Relaxed surfaces of SrO4Ba2Cs2 (P-3m1)

Miller indices refer to the conventional cell with roughly a = 3.9 Å, c = 16.2 Å. A slab's termination, or an adsorbate's site, needn't be the most stable one. Unless it was free, the lattice is the bulk crystal's, which may come from another functional.

A (0001) slab (2 Ba, 2 Cs, 4 O and 1 Sr atoms), relaxed in r2SCAN+rVV10:
9
Lattice="3.859 0 0 -1.9295 3.342 0 0 0 28.8955" pbc="T T F"
Cs 1.929 1.114 8.183
O 0 0 9.831
Ba 0 2.228 11.418
O 1.929 1.114 13.027
Sr 0 0 14.448
O 0 2.228 15.869
Ba 1.929 1.114 17.477
O 0 0 19.064
Cs 0 2.228 20.712

A (0001) slab (4 Ba, 4 Cs, 8 O and 2 Sr atoms), relaxed in r2SCAN+rVV10 with the first 10 atoms held:
18
Lattice="3.859 0 0 -1.9295 3.342 0 0 0 45.1268" pbc="T T F"
Sr 0 0 14.448
O 0 2.228 15.869
Ba 1.929 1.114 17.475
O 0 0 19.061
Cs 0 2.228 20.706
Cs 1.929 1.114 24.421
O 0 0 26.066
Ba 0 2.228 27.652
O 1.929 1.114 29.258
Sr 0 0 30.679
Cs 1.929 1.114 8.183
O 0 0 9.831
Ba 0 2.228 11.418
O 1.929 1.114 13.027
O 0 2.228 32.1
Ba 1.929 1.114 33.708
O 0 0 35.296
Cs 0 2.228 36.944
